Relaxed crystal structures

Re3B (Cmcm), relaxed in PBEsol:
{"group": "Cmcm", "cell": {"a": 2.884, "b": 9.326, "c": 7.263}, "sites": [["Re", "8f", 0, 0.1334, 0.0647], ["Re", "4c", 0, 0.4249, 0.25], ["B", "4c", 0, 0.746, 0.25]]}

Re3B (C2/m), relaxed in PBEsol:
{"group": "C2/m", "cell": {"a": 9.419, "b": 2.837, "c": 7.347, "beta": 93.99}, "sites": [["Re", "4i", 0.0741, 0, 0.2624], ["Re", "4i", 0.3605, 0, 0.4237], ["Re", "4i", 0.3745, 0, 0.0564], ["B", "4i", 0.2464, 0, 0.7725]]}
